Relaxed structures from a DFT study of the reaction N-H* + GaMe3 → N-GaMe2* + CH4 (first ligand exchange) on AlN(10-10), with one NH2 on each top Al and one H on each top N

They can include metastable forms, forms that only their symmetry keeps from distorting, and reference structures, such as a clean host or a free molecule. Many lattices were held, and may come from another functional. Learned potentials proposed many of the starting structures, and made any amorphous part.

A slab (48 Al, 36 H and 60 N atoms), relaxed in r2SCAN+rVV10 with the first 72 atoms held:
144
Lattice="10.556 0 0 -4.6852 8.7729 0 0 0 30" pbc="T T F"
H 1.182 0.505 6
H 3.92 1.971 6
H 6.657 3.428 6
H -1.161 4.895 6
H 1.577 6.352 6
H 4.315 7.818 6
H 2.739 0.37 6.476
H 5.476 1.83 6.475
H 8.215 3.294 6.476
H 0.396 4.754 6.476
H 3.135 6.218 6.476
H 5.872 7.679 6.476
N 1.778 0.233 6.77
N 4.515 1.695 6.77
N 7.253 3.156 6.77
N -0.566 4.62 6.77
N 2.173 6.081 6.771
N 4.91 7.544 6.77
H 8.093 1.277 7.665
H 0.274 2.738 7.665
H 3.012 4.201 7.665
H 5.75 5.662 7.665
H -2.068 7.125 7.665
H 0.67 8.586 7.665
Al 1.391 0.721 8.49
Al 4.128 2.183 8.49
Al 6.866 3.645 8.49
Al -0.952 5.107 8.49
Al 1.786 6.569 8.49
Al 4.524 8.031 8.49
N 8.298 0.921 8.608
N 0.48 2.384 8.607
N 3.218 3.846 8.607
N 5.956 5.308 8.607
N -1.863 6.77 8.607
N 0.875 8.232 8.607
N 3.023 0.95 9.423
N 5.761 2.412 9.423
N -2.057 3.875 9.423
N 0.681 5.337 9.423
N 3.418 6.799 9.423
N -4.4 8.261 9.423
Al 6.633 0.752 9.457
Al 9.371 2.214 9.457
Al 1.553 3.676 9.457
Al 4.29 5.138 9.457
Al 7.028 6.6 9.457
Al -0.79 8.062 9.457
Al 0.003 0.001 11.213
N 6.924 0.212 11.232
Al 2.741 1.463 11.213
N -0.894 1.674 11.232
Al 5.479 2.925 11.213
N 1.844 3.136 11.232
Al -2.339 4.387 11.213
N 4.581 4.598 11.232
Al 0.398 5.849 11.213
N -3.237 6.06 11.232
Al 3.136 7.311 11.213
N -0.499 7.522 11.232
Al 5.278 0.001 12.131
N 1.648 0.214 12.116
Al 8.016 1.463 12.131
N 4.386 1.676 12.116
Al 0.198 2.925 12.131
N 7.124 3.138 12.116
Al 2.936 4.387 12.131
N -0.694 4.6 12.116
Al 5.673 5.849 12.131
N 2.043 6.062 12.116
Al -2.145 7.311 12.131
N 4.781 7.524 12.116
Al 1.369 0.734 13.904
N 8.295 0.944 13.92
Al 4.108 2.195 13.904
N 0.475 2.406 13.92
Al 6.846 3.656 13.904
N 3.213 3.867 13.919
Al -0.972 5.118 13.904
N 5.951 5.329 13.917
Al 1.766 6.581 13.904
N -1.867 6.792 13.917
Al 4.503 8.044 13.905
N 0.872 8.255 13.917
Al 6.648 0.731 14.819
N 3.015 0.944 14.801
Al -1.17 2.193 14.823
N 5.754 2.405 14.802
Al 1.567 3.655 14.821
N -2.064 3.867 14.801
Al 4.306 5.118 14.819
N 0.676 5.33 14.8
Al -3.515 6.581 14.816
N 3.413 6.792 14.803
Al -0.775 8.043 14.815
N -4.406 8.256 14.803
Al 10.542 0.021 16.577
N 6.926 0.214 16.608
Al 2.731 1.487 16.575
N -0.891 1.674 16.615
Al 5.461 2.944 16.577
N 1.842 3.135 16.611
Al -2.355 4.41 16.574
N 4.58 4.6 16.606
Al 0.387 5.872 16.573
N 7.311 6.064 16.602
Al 3.127 7.335 16.578
N -0.495 7.53 16.601
N 1.661 0.19 17.419
N 4.392 1.651 17.424
N 7.129 3.12 17.418
N -0.681 4.577 17.416
N 2.056 6.044 17.421
N 4.795 7.507 17.427
Al 8.022 1.446 17.541
Al 0.203 2.911 17.544
Al 2.948 4.369 17.541
Al 5.677 5.83 17.539
Al -2.124 7.274 17.522
Al 0.608 8.758 17.537
H -0.906 4.989 18.335
H 1.539 0.446 18.4
H 4.212 2.048 18.361
H 6.984 3.485 18.369
H 1.828 6.373 18.368
H 4.568 7.875 18.364
N -1.86 6.76 19.234
N 8.328 0.917 19.267
N 0.39 2.556 19.324
N 3.214 3.789 19.257
N 5.932 5.302 19.268
N 0.895 8.239 19.266
H 9.144 1.392 19.648
H 2.391 3.302 19.608
H 5.379 4.527 19.614
H 1.843 8.263 19.623
H -2.49 6.153 19.74
H 0.692 1.722 19.808
H -1.015 6.942 19.755
H 7.579 1.045 19.938
H 0.127 3.242 20.02
H 3.481 4.464 19.964
H 5.998 5.984 20.014
H 0.284 8.555 20.01

A slab (48 Al, 2 C, 1 Ga, 41 H and 60 N atoms), relaxed in r2SCAN+rVV10 with the first 72 atoms held:
152
Lattice="10.556 0 0 -4.6852 8.7729 0 0 0 30" pbc="T T F"
H 1.182 0.505 6
H 3.919 1.971 6
H 6.657 3.428 6
H -1.161 4.895 6
H 1.577 6.352 6
H 4.315 7.818 6
H 2.739 0.37 6.476
H 5.476 1.83 6.475
H 8.215 3.294 6.476
H 0.396 4.754 6.475
H 3.135 6.218 6.476
H 5.872 7.679 6.476
N 1.778 0.233 6.77
N 4.515 1.695 6.77
N 7.253 3.156 6.771
N -0.566 4.62 6.77
N 2.173 6.081 6.771
N 4.91 7.544 6.77
H 8.093 1.277 7.665
H 0.274 2.738 7.665
H 3.012 4.201 7.665
H 5.75 5.662 7.665
H -2.068 7.125 7.665
H 0.67 8.586 7.665
Al 1.391 0.721 8.49
Al 4.128 2.183 8.49
Al 6.866 3.645 8.49
Al -0.952 5.107 8.49
Al 1.786 6.569 8.49
Al 4.524 8.031 8.49
N 8.298 0.921 8.607
N 0.48 2.384 8.607
N 3.218 3.846 8.607
N 5.956 5.308 8.607
N -1.863 6.77 8.607
N 0.875 8.232 8.607
N 3.023 0.95 9.423
N 5.761 2.412 9.423
N -2.057 3.875 9.423
N 0.681 5.337 9.423
N 3.418 6.799 9.423
N -4.4 8.261 9.423
Al 6.633 0.752 9.457
Al 9.371 2.214 9.457
Al 1.553 3.676 9.457
Al 4.29 5.138 9.457
Al 7.028 6.6 9.457
Al -0.79 8.062 9.457
Al 0.003 0.001 11.213
N 6.924 0.212 11.232
Al 2.741 1.463 11.213
N -0.894 1.674 11.232
Al 5.479 2.925 11.213
N 1.843 3.136 11.232
Al -2.339 4.387 11.213
N 4.581 4.598 11.232
Al 0.398 5.849 11.213
N -3.237 6.06 11.232
Al 3.136 7.311 11.213
N -0.499 7.522 11.232
Al 5.278 0.001 12.131
N 1.648 0.213 12.116
Al 8.016 1.463 12.131
N 4.386 1.676 12.116
Al 0.198 2.925 12.131
N 7.124 3.138 12.116
Al 2.936 4.387 12.131
N -0.694 4.6 12.116
Al 5.673 5.849 12.131
N 2.043 6.062 12.116
Al -2.145 7.311 12.131
N 4.781 7.524 12.116
Al 1.377 0.736 13.908
N 8.294 0.945 13.92
Al 4.109 2.193 13.911
N 0.477 2.405 13.915
Al 6.84 3.653 13.907
N 3.215 3.866 13.918
Al -0.974 5.119 13.902
N 5.952 5.329 13.915
Al 1.766 6.579 13.901
N -1.867 6.793 13.919
Al 4.504 8.045 13.902
N 0.871 8.254 13.919
Al 6.644 0.737 14.818
N 3.018 0.949 14.818
Al -1.168 2.197 14.815
N 5.75 2.408 14.818
Al 1.57 3.648 14.816
N 8.488 3.866 14.796
Al 4.312 5.112 14.816
N 0.675 5.325 14.791
Al 7.04 6.58 14.815
N 3.416 6.788 14.791
Al -0.777 8.049 14.818
N -4.402 8.257 14.796
Al -0.007 0.032 16.564
N 6.925 0.224 16.604
Al 2.776 1.481 16.619
N -0.878 1.69 16.606
Al 5.443 2.906 16.619
N 1.851 3.124 16.607
Al 8.194 4.411 16.565
N 4.591 4.588 16.607
Al 0.384 5.878 16.559
N 7.301 6.057 16.606
Al 3.118 7.339 16.559
N -0.505 7.531 16.604
N 1.658 0.19 17.424
N 7.137 3.117 17.424
N -0.696 4.595 17.395
N 2.061 6.028 17.384
N 4.785 7.523 17.395
Al 8.043 1.437 17.523
N 4.395 1.659 17.543
Al 0.208 2.943 17.53
Al 2.944 4.375 17.482
Al 5.655 5.853 17.53
Al -2.135 7.275 17.523
Al 0.601 8.764 17.535
H -0.877 5.002 18.328
H 1.837 6.442 18.306
H 4.548 7.899 18.328
H 1.5 0.461 18.396
H 6.999 3.4 18.396
N 8.421 0.889 19.229
N -1.89 6.655 19.228
N 0.963 8.101 19.193
N 0.427 2.752 19.33
N 3.206 3.883 19.269
N 5.69 5.566 19.329
Ga 4.163 2.105 19.498
H 9.288 1.298 19.571
H -2.712 6.163 19.572
H 2.292 3.796 19.721
H 3.774 4.599 19.726
H 1.792 8.314 19.729
H 0.319 7.567 19.756
H 0.937 2.06 19.859
H 5.971 4.755 19.86
H 7.743 1.004 19.972
H -0.206 3.23 19.959
H 5.657 6.36 19.957
H -1.601 7.276 19.974
H 2.128 0.437 20.233
H 6.678 2.879 20.237
C 2.953 1.017 20.656
C 5.739 2.51 20.656
H 3.581 0.309 21.206
H 5.979 1.591 21.201
H 2.528 1.699 21.403
H 5.404 3.237 21.407

A slab (48 Al, 2 C, 1 Ga, 41 H and 60 N atoms), relaxed in r2SCAN+rVV10 with the first 72 atoms held:
152
Lattice="10.556 0 0 -4.6852 8.7729 0 0 0 30" pbc="T T F"
H 1.182 0.505 6
H 3.919 1.971 6
H 6.657 3.428 6
H -1.161 4.895 6
H 1.577 6.352 6
H 4.315 7.818 6
H 2.739 0.37 6.476
H 5.476 1.83 6.475
H 8.215 3.294 6.476
H 0.396 4.754 6.476
H 3.135 6.218 6.476
H 5.872 7.679 6.476
N 1.778 0.233 6.77
N 4.515 1.695 6.77
N 7.253 3.156 6.771
N -0.566 4.62 6.77
N 2.173 6.081 6.771
N 4.91 7.544 6.77
H 8.093 1.277 7.665
H 0.274 2.738 7.665
H 3.012 4.201 7.665
H 5.75 5.662 7.665
H -2.068 7.125 7.665
H 0.67 8.586 7.665
Al 1.391 0.721 8.49
Al 4.128 2.183 8.49
Al 6.866 3.645 8.49
Al -0.952 5.107 8.49
Al 1.786 6.569 8.49
Al 4.524 8.031 8.49
N 8.298 0.921 8.607
N 0.48 2.384 8.607
N 3.218 3.846 8.607
N 5.956 5.308 8.607
N -1.863 6.77 8.607
N 0.875 8.232 8.607
N 3.023 0.95 9.423
N 5.761 2.412 9.423
N -2.057 3.875 9.423
N 0.681 5.337 9.423
N 3.418 6.799 9.423
N -4.4 8.261 9.423
Al 6.633 0.752 9.457
Al 9.371 2.214 9.457
Al 1.553 3.676 9.457
Al 4.29 5.138 9.457
Al 7.028 6.6 9.457
Al -0.79 8.062 9.457
Al 0.003 0.001 11.213
N 6.924 0.212 11.232
Al 2.741 1.463 11.213
N -0.894 1.674 11.232
Al 5.479 2.925 11.213
N 1.843 3.136 11.232
Al -2.339 4.387 11.213
N 4.581 4.598 11.232
Al 0.398 5.849 11.213
N -3.237 6.06 11.232
Al 3.136 7.311 11.213
N -0.499 7.522 11.232
Al 5.278 0.001 12.131
N 1.648 0.213 12.116
Al 8.016 1.463 12.131
N 4.386 1.676 12.116
Al 0.198 2.925 12.131
N 7.124 3.138 12.116
Al 2.936 4.387 12.131
N -0.694 4.6 12.116
Al 5.673 5.849 12.131
N 2.043 6.062 12.116
Al -2.145 7.311 12.131
N 4.781 7.524 12.116
Al 1.369 0.731 13.905
N 8.294 0.944 13.919
Al 4.105 2.193 13.902
N 0.478 2.406 13.917
Al 6.844 3.657 13.901
N 3.214 3.869 13.918
Al -0.971 5.122 13.903
N 5.952 5.332 13.918
Al 1.765 6.58 13.907
N -1.865 6.795 13.917
Al 4.5 8.043 13.906
N 0.873 8.254 13.919
Al 6.648 0.728 14.821
N 3.013 0.941 14.799
Al -1.167 2.195 14.813
N 5.753 2.402 14.794
Al 1.569 3.657 14.819
N -2.063 3.867 14.795
Al 4.305 5.12 14.817
N 0.674 5.33 14.805
Al -3.511 6.584 14.816
N 3.411 6.794 14.811
Al -0.772 8.043 14.825
N 6.144 8.255 14.809
Al -0.011 0.021 16.584
N 6.94 0.213 16.614
Al 2.727 1.482 16.574
N -0.892 1.679 16.606
Al 5.452 2.947 16.56
N 1.845 3.141 16.606
Al -2.354 4.417 16.563
N 4.582 4.609 16.603
Al 0.383 5.872 16.582
N -3.228 6.073 16.6
Al 3.118 7.324 16.59
N -0.486 7.531 16.609
N 1.654 0.19 17.427
N 4.393 1.656 17.403
N 7.12 3.127 17.398
N -0.693 4.573 17.422
N 2.046 6.037 17.443
N 4.788 7.501 17.449
Al 8.017 1.475 17.494
Al 0.216 2.914 17.536
Al 2.952 4.368 17.545
Al 5.703 5.821 17.533
Al -2.118 7.299 17.541
Al 0.621 8.762 17.574
H 6.881 3.51 18.327
H 1.453 0.539 18.374
H 4.191 2.001 18.353
H -0.909 4.942 18.36
H 1.832 6.41 18.381
H 4.629 7.754 18.429
N 3.32 3.824 19.25
N 6.122 5.273 19.225
N 8.307 1.209 19.335
N 0.564 2.39 19.257
N -1.748 6.763 19.251
N 0.942 8.357 19.301
H 9.296 1.052 19.545
H 1.536 2.5 19.541
H 7.082 5.448 19.51
H -0.791 6.952 19.547
H 4.282 3.932 19.559
H 8.096 2.081 19.819
H 0.134 8.613 19.869
H 0.003 2.724 20.033
H 2.735 4.126 20.02
H 5.528 5.486 20.017
H 3.611 6.415 19.987
H -2.352 7.016 20.024
Ga 2.417 8.698 20.464
C 3.594 7.137 20.809
H 4.626 7.435 21.031
H 6.147 2.038 21.606
H 3.221 6.6 21.687
C 6.588 1.103 21.971
H 5.844 0.629 22.619
H 7.444 1.362 22.603

A slab (48 Al, 2 C, 1 Ga, 41 H and 60 N atoms), relaxed in r2SCAN+rVV10 with the first 72 atoms held:
152
Lattice="10.556 0 0 -4.6852 8.7729 0 0 0 30" pbc="T T F"
H 1.182 0.505 6
H 3.92 1.971 6
H 6.657 3.428 6
H -1.161 4.895 6
H 1.577 6.352 6
H 4.315 7.818 6
H 2.739 0.37 6.476
H 5.476 1.83 6.475
H 8.215 3.294 6.476
H 0.396 4.754 6.476
H 3.135 6.218 6.476
H 5.872 7.679 6.476
N 1.778 0.233 6.77
N 4.515 1.695 6.77
N 7.253 3.156 6.77
N -0.566 4.62 6.77
N 2.173 6.081 6.771
N 4.91 7.544 6.77
H 8.093 1.277 7.665
H 0.274 2.738 7.665
H 3.012 4.201 7.665
H 5.75 5.662 7.665
H -2.068 7.125 7.665
H 0.67 8.586 7.665
Al 1.391 0.721 8.49
Al 4.128 2.183 8.49
Al 6.866 3.645 8.49
Al -0.952 5.107 8.49
Al 1.786 6.569 8.49
Al 4.524 8.031 8.49
N 8.298 0.921 8.608
N 0.48 2.384 8.607
N 3.218 3.846 8.607
N 5.956 5.308 8.607
N -1.863 6.77 8.607
N 0.875 8.232 8.607
N 3.023 0.95 9.423
N 5.761 2.412 9.423
N -2.057 3.875 9.423
N 0.681 5.337 9.423
N 3.418 6.799 9.423
N -4.4 8.261 9.423
Al 6.633 0.752 9.457
Al 9.371 2.214 9.457
Al 1.553 3.676 9.457
Al 4.29 5.138 9.457
Al 7.028 6.6 9.457
Al -0.79 8.062 9.457
Al 0.003 0.001 11.213
N 6.924 0.212 11.232
Al 2.741 1.463 11.213
N -0.894 1.674 11.232
Al 5.479 2.925 11.213
N 1.844 3.136 11.232
Al -2.339 4.387 11.213
N 4.581 4.598 11.232
Al 0.398 5.849 11.213
N -3.237 6.06 11.232
Al 3.136 7.311 11.213
N -0.499 7.522 11.232
Al 5.278 0.001 12.131
N 1.648 0.214 12.116
Al 8.016 1.463 12.131
N 4.386 1.676 12.116
Al 0.198 2.925 12.131
N 7.124 3.138 12.116
Al 2.936 4.387 12.131
N -0.694 4.6 12.116
Al 5.673 5.849 12.131
N 2.043 6.062 12.116
Al -2.145 7.311 12.131
N 4.781 7.524 12.116
Al 1.369 0.732 13.902
N 8.294 0.943 13.916
Al 4.108 2.194 13.9
N 0.477 2.408 13.92
Al 6.846 3.658 13.902
N 3.213 3.869 13.919
Al -0.965 5.123 13.908
N 5.95 5.331 13.92
Al 1.765 6.579 13.912
N -1.866 6.791 13.916
Al 4.496 8.04 13.907
N 0.873 8.252 13.92
Al 6.655 0.726 14.818
N 3.019 0.939 14.791
Al -1.173 2.196 14.812
N 5.756 2.401 14.793
Al 1.567 3.663 14.82
N -2.06 3.871 14.794
Al 4.3 5.124 14.819
N 0.675 5.335 14.823
Al -3.511 6.584 14.814
N 3.405 6.795 14.821
Al -0.773 8.034 14.816
N 6.143 8.252 14.793
Al 10.536 0.027 16.561
N 6.934 0.208 16.613
Al 2.723 1.493 16.559
N 9.644 1.675 16.6
Al 5.456 2.954 16.558
N 1.842 3.15 16.607
Al -2.35 4.418 16.562
N 4.579 4.61 16.605
Al 0.43 5.864 16.626
N -3.22 6.075 16.603
Al 3.097 7.296 16.621
N -0.488 7.511 16.608
N 1.649 0.2 17.381
N 4.395 1.651 17.398
N 7.121 3.141 17.389
N -0.688 4.567 17.431
N 4.793 7.505 17.423
Al 8.004 1.478 17.528
Al 0.213 2.881 17.527
Al 2.941 4.391 17.543
Al 5.701 5.826 17.522
Al -2.133 7.329 17.526
Al 0.598 8.767 17.483
N 2.046 6.055 17.553
H 1.425 0.611 18.306
H 4.157 2.018 18.333
H 6.892 3.516 18.323
H -0.849 4.847 18.401
H 4.656 7.786 18.396
N 0.547 2.243 19.199
N 3.361 3.761 19.218
N 6.094 5.284 19.23
N 8.046 1.247 19.337
N -1.89 7.126 19.321
N 0.89 8.312 19.275
H 4.316 3.91 19.526
Ga 1.835 6.542 19.505
H 6.985 5.658 19.551
H 6.186 0.25 19.691
H 1.356 2.538 19.728
H -0.218 2.035 19.827
H -1.333 6.46 19.835
H -0.005 8.262 19.764
H 8.496 0.522 19.877
H 7.978 2.072 19.922
H 2.765 3.916 20.02
H 5.431 5.442 19.978
H -2.545 7.555 19.964
H -0.09 4.751 20.2
H 4.35 7.334 20.214
C 3.423 6.95 20.646
C 0.649 5.415 20.654
H 3.689 6.04 21.193
H 1.275 4.773 21.283
H 0.129 6.091 21.345
H 3.085 7.678 21.395

A slab (48 Al, 2 C, 1 Ga, 41 H and 60 N atoms), relaxed in r2SCAN+rVV10 with the first 72 atoms held:
152
Lattice="10.556 0 0 -4.6852 8.7729 0 0 0 30" pbc="T T F"
H 1.182 0.505 6
H 3.92 1.971 6
H 6.657 3.428 6
H -1.161 4.895 6
H 1.577 6.352 6
H 4.315 7.818 6
H 2.739 0.37 6.476
H 5.476 1.83 6.475
H 8.215 3.294 6.476
H 0.396 4.754 6.476
H 3.135 6.218 6.476
H 5.872 7.679 6.476
N 1.778 0.233 6.77
N 4.515 1.695 6.77
N 7.253 3.156 6.77
N -0.566 4.62 6.77
N 2.173 6.081 6.771
N 4.91 7.544 6.77
H 8.093 1.277 7.665
H 0.274 2.738 7.665
H 3.012 4.201 7.665
H 5.75 5.662 7.665
H -2.068 7.125 7.665
H 0.67 8.586 7.665
Al 1.391 0.721 8.49
Al 4.128 2.183 8.49
Al 6.866 3.645 8.49
Al -0.952 5.107 8.49
Al 1.786 6.569 8.49
Al 4.524 8.031 8.49
N 8.298 0.921 8.608
N 0.48 2.384 8.607
N 3.218 3.846 8.607
N 5.956 5.308 8.607
N -1.863 6.77 8.607
N 0.875 8.232 8.607
N 3.023 0.95 9.423
N 5.761 2.412 9.423
N -2.057 3.875 9.423
N 0.681 5.337 9.423
N 3.418 6.799 9.423
N -4.4 8.261 9.423
Al 6.633 0.752 9.457
Al 9.371 2.214 9.457
Al 1.553 3.676 9.457
Al 4.29 5.138 9.457
Al 7.028 6.6 9.457
Al -0.79 8.062 9.457
Al 0.003 0.001 11.213
N 6.924 0.212 11.232
Al 2.741 1.463 11.213
N -0.894 1.674 11.232
Al 5.479 2.925 11.213
N 1.844 3.136 11.232
Al -2.339 4.387 11.213
N 4.581 4.598 11.232
Al 0.398 5.849 11.213
N -3.237 6.06 11.232
Al 3.136 7.311 11.213
N -0.499 7.522 11.232
Al 5.278 0.001 12.131
N 1.648 0.214 12.116
Al 8.016 1.463 12.131
N 4.386 1.676 12.116
Al 0.198 2.925 12.131
N 7.124 3.138 12.116
Al 2.936 4.387 12.131
N -0.694 4.6 12.116
Al 5.673 5.849 12.131
N 2.043 6.062 12.116
Al -2.145 7.311 12.131
N 4.781 7.524 12.116
Al 1.371 0.734 13.903
N 8.291 0.942 13.92
Al 4.109 2.195 13.904
N 0.475 2.406 13.918
Al 6.847 3.658 13.902
N 3.212 3.867 13.919
Al -0.97 5.12 13.905
N 5.949 5.329 13.918
Al 1.765 6.582 13.904
N -1.867 6.792 13.919
Al 4.503 8.043 13.905
N 0.869 8.254 13.919
Al 6.645 0.729 14.824
N 3.017 0.944 14.799
Al -1.172 2.192 14.818
N 5.758 2.406 14.797
Al 1.565 3.655 14.82
N -2.061 3.868 14.799
Al 4.302 5.118 14.819
N 0.676 5.332 14.805
Al -3.514 6.579 14.817
N 3.411 6.793 14.804
Al -0.775 8.042 14.822
N -4.404 8.255 14.8
Al -0.007 0.023 16.574
N 6.91 0.21 16.616
Al 2.73 1.487 16.571
N 9.657 1.672 16.606
Al 5.472 2.952 16.568
N 1.833 3.135 16.608
Al -2.349 4.412 16.572
N 4.574 4.599 16.607
Al 0.388 5.876 16.579
N 7.31 6.059 16.604
Al 3.125 7.338 16.579
N -0.504 7.526 16.612
N 1.666 0.195 17.424
N 4.4 1.671 17.41
N 7.142 3.119 17.421
N -0.678 4.582 17.421
N 2.06 6.046 17.436
N 4.796 7.51 17.418
Al 8.021 1.437 17.54
Al 0.194 2.903 17.539
Al 2.939 4.359 17.539
Al 5.668 5.834 17.534
Al -2.144 7.285 17.539
Al 0.586 8.765 17.559
H 4.204 2.073 18.34
H 1.49 0.559 18.37
H 6.962 3.5 18.36
H -0.874 4.964 18.359
H 1.888 6.39 18.388
H 4.603 7.893 18.356
N 8.235 0.796 19.241
N 3.126 3.726 19.248
N -1.96 6.64 19.238
N 0.389 2.316 19.265
N 5.851 5.245 19.252
N 0.667 8.269 19.324
H 0.143 7.399 19.441
H 7.472 0.188 19.54
H -0.211 1.546 19.546
H 2.413 3.058 19.535
H -2.634 5.93 19.512
H 5.239 4.495 19.555
H 8.402 1.441 20.004
H 0.422 2.965 20.043
H 3.301 4.343 20.032
H 5.962 5.881 20.031
H -1.809 7.24 20.038
H 6.345 2.673 20.353
Ga 4.945 0.527 20.804
C 5.862 2.208 21.212
H 2.569 0.126 21.625
H 5.155 2.919 21.649
H 6.635 2.011 21.965
C -1.132 8.633 22.028
H -1.107 7.548 22.16
H 3.639 0.333 23.009
